Relaxed structures: R-3c Ni3C(10-14) on I41/amd HfSiO4(101)

2 cells of Ni3C(10-14) on 2 of HfSiO4(101), with [20-2-1] along [010]; the film is strained by −2.6% and −3.0% in the plane and +3.2% along its normal. The learned potential PET-MAD placed the film on the substrate, for up to three pairs of terminations. DFT then relaxed up to 6 Å on each side of the interface, with the rest of the substrate held and the rest of the film rigid, and the same atoms of each slab alone.

The interface (20 C, 20 Hf, 60 Ni, 80 O and 20 Si atoms), relaxed in r2SCAN+rVV10:
200
Lattice="-3.8999 5.2712 0 -7.1246 -5.2712 0 0 0 48" pbc="T T F"
O -7.156 -3.673 7.071
O -9.506 -0.499 7.071
O -3.993 -0.499 7.071
O -5.543 1.598 7.071
Hf -8.136 -1.942 7.241
Hf -2.623 -1.941 7.241
O -8.148 2.126 7.53
O -2.636 2.126 7.53
Si -10.746 0.205 7.811
Si -5.234 0.205 7.811
O -6.575 -0.786 7.888
O -1.063 -0.786 7.888
Si -4.17 -3.084 9.108
Si -2.558 2.187 9.108
O -8.348 -2.097 9.254
O -2.836 -2.097 9.254
O -6.721 -4.971 9.49
O -5.108 0.3 9.49
O -5.437 -2.504 9.918
O -7.887 0.805 9.918
O -2.375 0.805 9.918
O -3.824 2.768 9.918
Hf -6.819 -0.966 10.206
Hf -1.307 -0.966 10.206
Hf -5.735 -4.242 11.28
Hf -4.123 1.03 11.28
O -7.164 -2.734 11.629
O -8.611 -0.78 11.629
O -3.099 -0.78 11.629
O -5.552 2.537 11.629
O -5.858 -0.256 11.892
O -0.346 -0.256 11.892
O -4.267 -3.157 12.382
Si -8.475 -2.192 12.402
Si -2.963 -2.192 12.402
O -2.654 2.115 12.382
O -6.027 -4.459 13.524
Si -5.719 -0.153 13.505
Si -0.207 -0.153 13.505
O -4.415 0.812 13.524
O -8.336 -2.089 14.015
O -2.823 -2.089 14.015
O -5.58 -1.559 14.302
O -7.023 0.392 14.302
O -1.51 0.392 14.302
O -3.967 3.712 14.302
Hf -4.575 -3.385 14.608
Hf -2.963 1.886 14.608
Hf -7.331 -1.346 15.711
Hf -1.819 -1.346 15.711
O -6.327 -3.171 16.017
O -8.783 0.149 16.017
O -3.271 0.149 16.017
O -4.714 2.1 16.017
O -3.571 -2.642 16.303
O -1.958 2.629 16.303
Si -6.187 -4.578 16.813
O -5.879 -0.271 16.794
O -0.367 -0.271 16.794
Si -4.575 0.693 16.813
Si -8.944 -2.539 17.916
Si -3.431 -2.539 17.916
O -7.64 -1.574 17.936
O -2.127 -1.574 17.936
O -6.048 -4.475 18.426
O -4.436 0.796 18.426
O -4.735 -1.994 18.713
O -7.192 1.326 18.713
O -1.68 1.326 18.713
O -3.123 3.277 18.713
Hf -6.187 -0.5 19.019
Hf -0.675 -0.5 19.019
Hf -5.044 -3.732 20.122
Hf -3.431 1.54 20.122
O -6.496 -2.237 20.428
O -7.939 -0.286 20.428
O -2.427 -0.286 20.428
O -4.883 3.034 20.428
O -6.795 -5.027 20.715
O -5.183 0.244 20.715
O -3.592 -2.657 21.205
Si -7.8 -1.692 21.225
Si -2.288 -1.692 21.225
O -1.979 2.614 21.205
Si -6.656 -4.925 22.328
O -5.352 -3.96 22.347
Si -5.044 0.347 22.328
O -3.74 1.311 22.347
O -7.665 -1.594 22.84
O -2.15 -1.583 22.837
O -4.912 -1.072 23.101
O -6.354 0.889 23.108
O -0.845 0.888 23.119
O -3.29 4.213 23.113
Hf -7.793 2.385 23.44
Hf -2.291 2.394 23.445
Hf -6.65 -0.867 24.519
Hf -1.159 -0.832 24.534
O -5.637 -2.689 24.839
O -4.036 2.63 24.829
O -8.083 0.64 24.86
O -2.57 0.693 24.931
O -2.895 -2.087 25.143
O -8.409 -2.153 25.158
O -5.168 0.241 25.51
O -10.704 0.214 25.577
Si -9.396 1.179 25.647
Si -3.902 1.255 25.674
Si -8.252 -2.087 26.777
Si -2.776 -2.031 26.77
O -6.914 -1.146 26.769
O -5.32 4.146 26.848
O -5.417 -3.997 27.258
O -3.94 1.428 27.286
O -6.62 1.76 27.407
O -8.078 -3.51 27.523
O -4.034 -1.325 27.491
O -9.476 -1.384 27.561
Hf -5.527 0.069 27.667
Hf -10.969 -0.001 27.786
Ni -8.032 1.129 28.699
Ni -3.983 2.193 29.146
Ni -4.251 -1.704 29.356
Ni -8.75 -1.064 29.447
Ni -8.364 -3.444 29.494
C -7.207 -0.036 29.983
Ni -5.842 3.718 30.012
Ni -5.982 -4.164 30.16
C -1.144 0.082 30.184
Ni -5.359 0.302 30.171
C -2.792 2.563 30.441
C -4.976 -2.701 30.665
Ni -6.608 -1.764 30.664
Ni -2.894 0.65 30.795
Ni -3.637 4.242 30.785
Ni -7.192 1.687 30.871
Ni -4.763 2.159 31.596
Ni -7.762 -4.037 31.712
Ni -4.154 -1.285 31.681
Ni -8.406 -0.349 31.657
Ni -2.456 2.693 32.324
Ni -5.28 -3.379 32.443
Ni -1.7 -0.877 32.423
Ni -6.077 0.063 32.511
C -6.853 -3.797 33.311
Ni -7.185 -1.987 33.284
C -8.815 -1.166 33.277
C -3.266 -1.148 33.304
Ni -10.444 -0.341 33.284
Ni -3.585 0.661 33.284
C -5.235 1.483 33.265
Ni -6.873 2.309 33.322
Ni -8.031 0.287 34.15
Ni -4.433 2.918 34.138
Ni -4.897 -1.476 34.156
Ni -1.348 1.156 34.157
Ni -6.061 -3.642 34.987
Ni -9.171 -1.859 34.986
Ni -2.499 -1.007 34.987
Ni -5.608 0.777 34.986
C -5.264 -2.203 35.847
Ni -6.886 -1.367 35.846
C -7.211 0.433 35.848
C -1.702 0.433 35.847
Ni -3.324 1.268 35.846
Ni -7.54 2.232 35.849
C -3.649 3.068 35.848
Ni -3.978 4.868 35.849
Ni -8.028 -3.396 36.698
Ni -4.466 -0.76 36.698
Ni -8.825 0.092 36.696
Ni -5.263 2.728 36.696
Ni -5.63 -2.921 37.54
Ni -2.067 -0.285 37.54
Ni -6.42 0.574 37.539
Ni -2.857 3.21 37.539
Ni -6.92 -5.061 38.371
C -7.242 -3.258 38.399
Ni -3.357 -2.425 38.371
Ni -7.558 -1.454 38.368
C -9.187 -0.618 38.397
C -3.679 -0.622 38.399
Ni -3.995 1.182 38.368
C -5.625 2.017 38.397
Ni -5.273 -0.949 39.287
Ni -8.407 0.809 39.287
Ni -1.711 1.686 39.287
Ni -4.844 3.445 39.287
Ni -6.441 -3.124 40.086
Ni -9.546 -1.344 40.085
Ni -2.879 -0.489 40.086
Ni -5.984 1.291 40.085
Ni -4.112 -2.547 40.808
Ni -7.22 -0.768 40.808
Ni -0.549 0.089 40.808
Ni -3.657 1.867 40.808
C -5.684 -1.695 40.941
C -2.122 0.94 40.941
C -7.571 0.985 40.941
C -4.009 3.62 40.941

The strained slab of R-3c Ni3C(10-14) alone (20 C and 60 Ni atoms), relaxed in r2SCAN+rVV10:
80
Lattice="-3.8999 5.2712 0 -7.1246 -5.2712 0 0 0 25.6" pbc="T T F"
Ni -4.338 -1.818 6.952
Ni -7.894 -0.371 6.952
Ni -0.776 0.817 6.952
Ni -4.332 2.265 6.952
Ni -5.67 -4.157 7.635
Ni -8.83 -2.417 7.635
Ni -2.108 -1.522 7.635
Ni -5.268 0.219 7.635
C -4.928 -2.709 8.371
C -6.87 -0.068 8.37
C -1.365 -0.074 8.371
C -3.308 2.567 8.37
Ni -6.576 -1.908 8.451
Ni -3.014 0.727 8.451
Ni -7.154 1.742 8.451
Ni -3.592 4.378 8.451
Ni -7.697 -3.907 9.345
Ni -4.135 -1.272 9.345
Ni -8.477 -0.405 9.344
Ni -4.914 2.23 9.344
Ni -5.285 -3.405 10.139
Ni -1.723 -0.769 10.139
Ni -6.101 0.07 10.138
Ni -2.538 2.705 10.138
C -6.881 -3.766 11.005
Ni -7.214 -1.965 11.024
C -8.851 -1.145 11.004
C -3.319 -1.131 11.005
Ni -10.476 -0.3 11.023
Ni -3.652 0.671 11.024
C -5.288 1.491 11.004
Ni -6.914 2.336 11.023
Ni -4.942 -1.466 11.856
Ni -8.055 0.308 11.857
Ni -1.379 1.17 11.856
Ni -4.493 2.944 11.857
Ni -6.105 -3.628 12.697
Ni -9.215 -1.844 12.696
Ni -2.543 -0.992 12.697
Ni -5.652 0.791 12.696
C -5.308 -2.189 13.557
Ni -6.93 -1.353 13.556
C -7.255 0.447 13.557
C -1.745 0.447 13.557
Ni -3.368 1.283 13.556
Ni -7.584 2.247 13.559
C -3.693 3.083 13.557
Ni -4.022 4.882 13.559
Ni -8.072 -3.381 14.407
Ni -4.51 -0.746 14.407
Ni -8.869 0.107 14.406
Ni -5.307 2.742 14.406
Ni -5.673 -2.907 15.25
Ni -2.111 -0.271 15.25
Ni -6.463 0.589 15.249
Ni -2.901 3.224 15.249
Ni -6.964 -5.046 16.08
C -7.285 -3.243 16.108
Ni -3.401 -2.411 16.08
Ni -7.601 -1.439 16.078
C -9.231 -0.604 16.107
C -3.723 -0.608 16.108
Ni -4.039 1.196 16.078
C -5.669 2.032 16.107
Ni -5.317 -0.935 16.996
Ni -8.45 0.823 16.997
Ni -1.755 1.701 16.996
Ni -4.888 3.459 16.997
Ni -6.485 -3.11 17.796
Ni -9.59 -1.33 17.795
Ni -2.923 -0.474 17.796
Ni -6.028 1.306 17.795
Ni -4.156 -2.533 18.518
Ni -7.264 -0.754 18.518
Ni -0.593 0.103 18.518
Ni -3.701 1.882 18.518
C -5.728 -1.681 18.65
C -7.615 0.999 18.65
C -2.166 0.955 18.65
C -4.053 3.635 18.65

The interface (20 C, 20 Hf, 60 Ni, 80 O and 20 Si atoms), relaxed in r2SCAN+rVV10:
200
Lattice="-3.8999 5.2712 0 -7.1246 -5.2712 0 0 0 48" pbc="T T F"
O -7.156 -3.673 7.093
O -9.506 -0.499 7.092
O -3.993 -0.499 7.092
O -5.543 1.598 7.093
Hf -8.136 -1.942 7.263
Hf -2.623 -1.941 7.263
O -8.148 2.126 7.552
O -2.636 2.126 7.552
Si -10.746 0.205 7.833
Si -5.234 0.205 7.833
O -6.575 -0.786 7.91
O -1.063 -0.786 7.91
Si -4.17 -3.084 9.13
Si -2.558 2.187 9.13
O -8.348 -2.097 9.276
O -2.836 -2.097 9.276
O -6.721 -4.971 9.512
O -5.108 0.3 9.512
O -5.437 -2.504 9.94
O -7.887 0.805 9.94
O -2.375 0.805 9.94
O -3.824 2.768 9.94
Hf -6.819 -0.966 10.228
Hf -1.307 -0.966 10.228
Hf -5.735 -4.242 11.301
Hf -4.123 1.03 11.301
O -7.164 -2.734 11.65
O -8.611 -0.78 11.65
O -3.099 -0.78 11.65
O -5.552 2.537 11.65
O -5.858 -0.256 11.914
O -0.346 -0.256 11.914
O -4.267 -3.157 12.404
Si -8.475 -2.192 12.424
Si -2.963 -2.192 12.424
O -2.654 2.115 12.404
O -6.027 -4.459 13.546
Si -5.719 -0.153 13.527
Si -0.207 -0.153 13.527
O -4.415 0.812 13.546
O -8.336 -2.089 14.037
O -2.823 -2.089 14.037
O -5.58 -1.559 14.323
O -7.023 0.392 14.323
O -1.51 0.392 14.323
O -3.967 3.712 14.323
Hf -4.575 -3.385 14.63
Hf -2.963 1.886 14.63
Hf -7.331 -1.346 15.732
Hf -1.819 -1.346 15.732
O -6.327 -3.171 16.039
O -8.783 0.149 16.039
O -3.271 0.149 16.039
O -4.714 2.1 16.039
O -3.571 -2.642 16.325
O -1.958 2.629 16.325
Si -6.187 -4.578 16.835
O -5.879 -0.271 16.816
O -0.367 -0.271 16.816
Si -4.575 0.693 16.835
Si -8.944 -2.539 17.938
Si -3.431 -2.539 17.938
O -7.64 -1.574 17.958
O -2.127 -1.574 17.958
O -6.048 -4.475 18.448
O -4.436 0.796 18.448
O -4.735 -1.994 18.735
O -7.192 1.326 18.735
O -1.68 1.326 18.735
O -3.123 3.277 18.735
Hf -6.187 -0.5 19.041
Hf -0.675 -0.5 19.041
Hf -5.044 -3.732 20.144
Hf -3.431 1.54 20.144
O -6.496 -2.237 20.45
O -7.939 -0.286 20.45
O -2.427 -0.286 20.45
O -4.883 3.034 20.45
O -6.795 -5.027 20.736
O -5.183 0.244 20.736
O -3.592 -2.657 21.227
Si -7.8 -1.692 21.247
Si -2.288 -1.692 21.247
O -1.979 2.614 21.227
Si -6.656 -4.925 22.349
Si -5.044 0.347 22.349
O -5.352 -3.96 22.369
O -3.74 1.311 22.369
O -7.668 -1.598 22.867
O -2.154 -1.585 22.858
O -4.923 -1.076 23.125
O -6.357 0.89 23.122
O -0.838 0.894 23.138
O -3.293 4.21 23.129
Hf -7.796 2.386 23.46
Hf -2.291 2.393 23.469
Hf -1.158 -0.838 24.538
Hf -6.674 -0.872 24.554
O -4.052 2.614 24.826
O -5.638 -2.669 24.926
O -8.08 0.656 24.862
O -2.586 0.675 24.872
O -8.423 -2.132 25.224
O -2.911 -2.099 25.162
O -5.201 0.227 25.52
O -10.679 0.216 25.573
Si -3.905 1.223 25.646
Si -9.367 1.181 25.694
Si -2.791 -2.015 26.785
O -1.454 -1.076 26.811
Si -8.291 -2.061 26.859
O -6.997 -1.054 26.895
O -3.87 1.339 27.239
O -9.23 1.153 27.309
O -8.004 -3.498 27.548
O -4.08 -1.385 27.526
O -6.568 1.803 27.472
O -9.616 -1.54 27.64
Hf -10.96 -0.019 27.724
Hf -5.459 0.117 27.683
Ni -7.885 1.27 28.823
Ni -3.596 3.097 29.285
Ni -8.063 -3.544 29.49
Ni -4.071 -1.235 29.48
C -7.054 -2.214 30.144
Ni -1.64 -0.624 30.141
C -3.248 0.23 30.117
C -8.871 0.501 30.12
C -5.187 2.854 30.09
Ni -4.875 1.06 30.219
Ni -8.621 -1.301 30.317
Ni -5.454 -3.017 30.399
Ni -10.527 0.081 30.939
Ni -6.82 2.39 30.89
Ni -6.264 -0.751 30.962
Ni -2.64 1.662 31.116
Ni -3.735 -0.547 31.822
Ni -7.356 -2.944 31.889
Ni -8.193 0.533 31.886
Ni -4.529 3.089 31.855
Ni -9.265 -1.561 32.744
C -5.383 -0.739 32.651
Ni -1.469 0.099 32.714
Ni -5.665 1.057 32.737
C -7.288 1.922 32.686
C -3.74 4.565 32.653
Ni -5.028 -2.521 32.802
C -1.796 1.904 32.759
Ni -6.196 -4.553 33.566
Ni -6.979 -1.039 33.561
Ni -3.413 1.551 33.575
Ni -6.478 3.336 33.552
Ni -8.126 -3.229 34.435
Ni -4.571 -0.583 34.383
Ni -7.666 1.209 34.415
Ni -4.111 3.848 34.388
Ni -5.705 -2.619 35.261
C -7.329 -1.784 35.259
Ni -8.952 -0.948 35.258
Ni -2.143 0.016 35.261
C -9.277 0.852 35.26
C -3.767 0.852 35.259
Ni -5.389 1.688 35.258
C -5.714 3.488 35.26
Ni -6.984 -4.765 36.12
Ni -3.421 -2.13 36.12
Ni -6.528 -0.346 36.12
Ni -2.966 2.29 36.12
Ni -7.698 -2.505 36.954
Ni -4.136 0.13 36.954
Ni -8.481 0.997 36.955
Ni -4.918 3.632 36.955
Ni -5.411 -2 37.798
Ni -9.631 -1.043 37.797
C -5.748 -0.205 37.817
Ni -1.849 0.636 37.798
Ni -6.069 1.592 37.797
C -7.687 2.439 37.819
C -2.186 2.431 37.817
C -4.124 5.075 37.819
Ni -7.359 -0.576 38.649
Ni -3.796 2.059 38.649
Ni -6.521 -4.037 38.65
Ni -2.958 -1.402 38.65
Ni -8.507 -2.674 39.522
Ni -4.945 -0.038 39.522
Ni -8.077 1.721 39.525
Ni -4.515 4.356 39.525
Ni -6.126 -2.114 40.308
Ni -9.31 -0.391 40.309
Ni -2.564 0.522 40.308
Ni -5.748 2.244 40.309
C -5.747 -3.884 40.452
C -7.73 -1.273 40.451
C -2.184 -1.248 40.452
C -4.167 1.363 40.451
Ni -7.401 -4.261 40.98
Ni -3.839 -1.626 40.98
Ni -6.876 0.194 40.979
Ni -3.314 2.83 40.979

The strained slab of R-3c Ni3C(10-14) alone (20 C and 60 Ni atoms), relaxed in r2SCAN+rVV10:
80
Lattice="-3.8999 5.2712 0 -7.1246 -5.2712 0 0 0 25.6" pbc="T T F"
Ni -7.835 -3.767 7.074
Ni -4.269 -1.133 7.075
Ni -7.33 0.685 7.074
Ni -3.767 3.314 7.075
C -6.991 -2.301 7.59
C -8.979 0.306 7.591
C -3.426 0.335 7.59
C -5.418 2.94 7.59
Ni -5.415 -3.186 7.783
Ni -8.593 -1.459 7.782
Ni -1.852 -0.552 7.783
Ni -5.03 1.175 7.784
Ni -6.205 -0.908 8.536
Ni -10.541 -0.038 8.536
Ni -2.642 1.726 8.538
Ni -6.978 2.598 8.539
Ni -7.364 -2.986 9.422
Ni -3.802 -0.351 9.422
Ni -8.215 0.463 9.422
Ni -4.652 3.099 9.422
C -5.405 -0.743 10.245
C -7.371 1.881 10.247
C -1.842 1.892 10.247
C -3.808 4.517 10.245
Ni -5.085 -2.537 10.268
Ni -9.311 -1.585 10.268
Ni -1.523 0.098 10.269
Ni -5.748 1.051 10.269
Ni -6.237 -4.575 11.097
Ni -2.675 -1.939 11.098
Ni -7.025 -1.079 11.097
Ni -3.463 1.558 11.097
Ni -8.198 -3.235 11.957
Ni -4.637 -0.599 11.957
Ni -7.734 1.189 11.958
Ni -4.172 3.826 11.957
Ni -5.775 -2.628 12.798
C -7.398 -1.792 12.796
Ni -9.021 -0.957 12.794
Ni -2.212 0.008 12.798
C -9.346 0.844 12.797
C -3.836 0.843 12.796
Ni -5.458 1.679 12.794
C -5.784 3.479 12.797
Ni -7.053 -4.774 13.656
Ni -3.49 -2.138 13.656
Ni -6.598 -0.355 13.656
Ni -3.035 2.281 13.656
Ni -7.767 -2.514 14.491
Ni -4.205 0.122 14.491
Ni -8.55 0.988 14.492
Ni -4.987 3.624 14.492
Ni -5.48 -2.009 15.335
Ni -9.7 -1.052 15.334
Ni -1.918 0.627 15.335
Ni -6.138 1.584 15.334
C -3.856 -2.841 15.355
C -5.817 -0.213 15.354
C -0.294 -0.205 15.355
C -2.255 2.422 15.354
Ni -6.59 -4.046 16.187
Ni -3.028 -1.41 16.187
Ni -7.428 -0.585 16.185
Ni -3.865 2.051 16.185
Ni -8.576 -2.682 17.058
Ni -5.014 -0.047 17.058
Ni -8.147 1.712 17.062
Ni -4.584 4.347 17.062
Ni -6.195 -2.122 17.844
Ni -9.38 -0.4 17.846
Ni -2.633 0.513 17.844
Ni -5.817 2.235 17.846
C -5.816 -3.892 17.988
C -7.799 -1.282 17.987
C -2.254 -1.257 17.988
C -4.237 1.354 17.987
Ni -7.47 -4.27 18.516
Ni -3.908 -1.634 18.516
Ni -6.946 0.186 18.515
Ni -3.383 2.821 18.515

The interface (20 C, 20 Hf, 60 Ni, 80 O and 20 Si atoms), relaxed in r2SCAN+rVV10:
200
Lattice="-3.8999 5.2712 0 -7.1246 -5.2712 0 0 0 48" pbc="T T F"
O -7.156 -3.673 6.918
O -9.506 -0.499 6.917
O -3.993 -0.499 6.917
O -5.543 1.598 6.918
Hf -8.136 -1.942 7.088
Hf -2.623 -1.941 7.088
O -8.148 2.126 7.377
O -2.636 2.126 7.377
O -6.575 -0.786 7.735
O -1.063 -0.786 7.735
Si -10.746 0.205 7.658
Si -5.234 0.205 7.658
Si -4.17 -3.084 8.955
Si -2.558 2.187 8.955
O -8.348 -2.097 9.101
O -2.836 -2.097 9.101
O -6.721 -4.971 9.337
O -5.108 0.3 9.337
O -5.437 -2.504 9.765
O -7.887 0.805 9.765
O -2.375 0.805 9.765
O -3.824 2.768 9.765
Hf -6.819 -0.966 10.052
Hf -1.307 -0.966 10.052
Hf -5.735 -4.242 11.126
Hf -4.123 1.03 11.126
O -7.164 -2.734 11.475
O -8.611 -0.78 11.476
O -3.099 -0.78 11.476
O -5.552 2.537 11.475
O -5.858 -0.256 11.739
O -0.346 -0.256 11.739
O -4.267 -3.157 12.229
Si -8.475 -2.192 12.249
Si -2.963 -2.192 12.249
O -2.654 2.115 12.229
O -6.027 -4.459 13.371
Si -5.719 -0.153 13.352
Si -0.207 -0.153 13.352
O -4.415 0.812 13.371
O -8.336 -2.089 13.862
O -2.823 -2.089 13.862
O -5.58 -1.559 14.148
O -7.023 0.392 14.148
O -1.51 0.392 14.148
O -3.967 3.712 14.148
Hf -4.575 -3.385 14.454
Hf -2.963 1.886 14.454
Hf -7.331 -1.346 15.557
Hf -1.819 -1.346 15.557
O -6.327 -3.171 15.864
O -8.783 0.149 15.864
O -3.271 0.149 15.864
O -4.714 2.1 15.864
O -3.571 -2.642 16.15
O -1.958 2.629 16.15
O -5.879 -0.271 16.641
O -0.367 -0.271 16.641
Si -6.187 -4.578 16.66
Si -4.575 0.693 16.66
Si -8.944 -2.539 17.763
Si -3.431 -2.539 17.763
O -7.64 -1.574 17.783
O -2.127 -1.574 17.783
O -6.048 -4.475 18.273
O -4.436 0.796 18.273
O -4.735 -1.994 18.56
O -7.192 1.326 18.56
O -1.68 1.326 18.56
O -3.123 3.277 18.56
Hf -6.187 -0.5 18.866
Hf -0.675 -0.5 18.866
Hf -5.044 -3.732 19.969
Hf -3.431 1.54 19.969
O -6.496 -2.237 20.275
O -7.939 -0.286 20.275
O -2.427 -0.286 20.275
O -4.883 3.034 20.275
O -6.795 -5.027 20.561
O -5.183 0.244 20.561
O -3.592 -2.657 21.052
Si -7.8 -1.692 21.072
Si -2.288 -1.692 21.072
O -1.979 2.614 21.052
Si -6.656 -4.925 22.174
O -5.352 -3.96 22.194
Si -5.044 0.347 22.174
O -3.74 1.311 22.194
O -7.677 -1.601 22.693
O -6.057 3.657 22.699
O -4.898 -1.064 22.958
O -6.357 0.882 22.953
O -0.832 0.89 22.96
O -3.296 4.201 22.954
Hf -7.793 2.377 23.298
Hf -2.284 2.38 23.286
Hf -6.663 -0.878 24.358
Hf -5.054 4.4 24.371
O -5.654 -2.699 24.616
O -2.602 0.614 24.595
O -8.086 0.628 24.688
O -4.02 2.597 24.694
O -8.422 -2.202 25.086
O -6.828 3.085 25.125
O -10.672 0.194 25.377
O -5.205 0.251 25.358
Si -3.852 1.174 25.447
Si -9.384 1.204 25.464
O -6.828 -1.134 26.568
O -1.419 -0.997 26.593
Si -8.174 -2.079 26.7
Si -6.599 3.246 26.75
O -5.427 -3.915 27.049
O -3.664 1.127 27.025
O -8.034 -3.479 27.519
Hf -10.894 0.03 27.507
Hf -5.376 0.06 27.479
O -3.997 -1.476 27.593
O -9.255 -1.235 27.574
O -6.097 1.973 27.618
Ni -8.158 -0.304 29.034
Ni -5.039 -2.21 29.172
Ni -1.688 1.166 29.323
C -6.412 -0.937 29.389
C -1.259 -0.64 29.423
Ni -4.884 2.788 29.355
C -3.288 1.981 29.497
C -8.256 1.356 29.716
Ni -6.152 -4.154 30.201
Ni -2.886 -0.996 30.241
Ni -6.395 0.653 30.324
Ni -2.557 3.418 30.303
Ni -7.036 -1.882 30.808
Ni -3.665 1.16 31.037
Ni -4.464 4.638 31.108
Ni -8.077 2.105 31.33
C -6.78 -4.524 31.935
C -8.64 -1.859 31.861
C -3.256 -1.702 31.93
Ni -4.942 -0.929 31.899
C -5.286 0.859 31.88
Ni -1.283 1.612 31.905
Ni -5.561 2.651 31.953
Ni -9.022 -0.094 32.051
Ni -6.052 -3.061 32.825
Ni -2.464 -0.313 32.809
Ni -3.189 3.085 32.788
Ni -6.821 0.559 32.857
Ni -7.158 -5.201 33.649
Ni -7.942 -1.697 33.618
Ni -4.421 0.974 33.598
Ni -3.615 -2.454 33.657
C -5.214 -2.88 34.492
Ni -5.543 -1.081 34.493
C -7.167 -0.245 34.491
C -1.652 -0.245 34.492
Ni -8.789 0.591 34.49
Ni -1.981 1.555 34.493
C -3.604 2.391 34.491
Ni -5.227 3.226 34.49
Ni -6.821 -3.226 35.351
Ni -9.928 -1.443 35.352
Ni -3.259 -0.591 35.351
Ni -6.366 1.193 35.352
Ni -4.418 -2.738 36.184
Ni -7.534 -0.968 36.183
Ni -0.855 -0.102 36.184
Ni -3.972 1.668 36.183
C -7.186 -3.925 37.048
C -9.151 -1.301 37.047
C -3.623 -1.289 37.048
Ni -5.259 -0.466 37.028
Ni -9.46 0.504 37.03
C -5.589 1.334 37.047
Ni -1.696 2.169 37.028
Ni -5.898 3.139 37.03
Ni -6.376 -2.496 37.909
Ni -2.814 0.14 37.909
Ni -7.194 0.979 37.906
Ni -3.631 3.615 37.906
Ni -7.567 -4.654 38.708
Ni -4.005 -2.018 38.708
Ni -8.344 -1.148 38.706
Ni -4.781 1.488 38.706
Ni -5.907 -0.516 39.603
Ni -9.223 1.111 39.607
Ni -2.345 2.119 39.603
Ni -5.66 3.746 39.607
C -5.618 -2.347 39.668
C -7.555 0.298 39.664
C -2.055 0.288 39.668
C -3.993 2.933 39.664
Ni -7.222 -2.654 40.414
Ni -10.353 -0.898 40.415
Ni -3.659 -0.018 40.414
Ni -6.791 1.738 40.415
Ni -4.591 -2.073 41.098
Ni -8.117 -0.601 41.098
Ni -1.028 0.563 41.098
Ni -4.555 2.035 41.098

The strained slab of R-3c Ni3C(10-14) alone (20 C and 60 Ni atoms), relaxed in r2SCAN+rVV10:
80
Lattice="-3.8999 5.2712 0 -7.1246 -5.2712 0 0 0 25.6" pbc="T T F"
C -6.656 -0.886 6.971
C -8.665 1.707 6.971
C -3.095 1.751 6.971
C -5.103 4.344 6.972
Ni -5.133 -1.824 7.105
Ni -8.213 -0.024 7.105
Ni -1.572 0.813 7.105
Ni -4.652 2.612 7.105
Ni -6.356 -3.87 7.808
Ni -9.464 -2.088 7.808
Ni -2.794 -1.233 7.808
Ni -5.9 0.546 7.808
Ni -7.063 -1.631 8.625
Ni -3.501 1.006 8.626
Ni -7.834 1.878 8.626
Ni -4.274 4.514 8.627
C -6.698 -4.6 9.492
C -8.663 -1.976 9.492
C -3.135 -1.965 9.492
Ni -4.769 -1.135 9.523
Ni -8.979 -0.172 9.522
C -5.1 0.659 9.492
Ni -1.206 1.501 9.523
Ni -5.417 2.463 9.523
Ni -5.909 -3.156 10.349
Ni -2.347 -0.521 10.349
Ni -6.713 0.328 10.348
Ni -3.15 2.964 10.348
Ni -7.874 -1.834 11.2
Ni -10.966 -0.041 11.201
Ni -4.312 0.802 11.2
Ni -7.404 2.595 11.2
C -5.117 -3.027 12.044
Ni -5.446 -1.227 12.046
C -7.07 -0.391 12.044
C -1.555 -0.391 12.044
Ni -8.692 0.444 12.042
Ni -1.883 1.409 12.046
C -3.507 2.244 12.044
Ni -5.13 3.08 12.042
Ni -6.724 -3.373 12.904
Ni -9.831 -1.589 12.904
Ni -3.162 -0.737 12.904
Ni -6.269 1.046 12.904
Ni -4.32 -2.884 13.736
Ni -7.437 -1.114 13.736
Ni -0.758 -0.248 13.736
Ni -3.875 1.521 13.736
C -7.088 -4.071 14.6
C -9.054 -1.447 14.599
C -3.526 -1.436 14.6
Ni -5.162 -0.613 14.581
Ni -9.363 0.357 14.582
C -5.492 1.188 14.599
Ni -1.599 2.023 14.581
Ni -5.801 2.993 14.582
Ni -6.279 -2.642 15.461
Ni -2.717 -0.007 15.461
Ni -7.096 0.833 15.459
Ni -3.534 3.468 15.459
Ni -7.47 -4.8 16.261
Ni -3.908 -2.165 16.261
Ni -8.246 -1.294 16.259
Ni -4.684 1.342 16.259
C -5.521 -2.494 17.22
Ni -5.81 -0.662 17.156
C -1.958 0.142 17.22
C -7.458 0.151 17.217
Ni -9.125 0.964 17.159
Ni -2.248 1.973 17.156
C -3.895 2.787 17.217
Ni -5.563 3.6 17.159
Ni -7.124 -2.8 17.967
Ni -3.562 -0.164 17.967
Ni -6.694 1.591 17.967
Ni -3.131 4.227 17.967
Ni -4.494 -2.219 18.651
Ni -8.02 -0.747 18.651
Ni -0.931 0.417 18.651
Ni -4.458 1.889 18.651
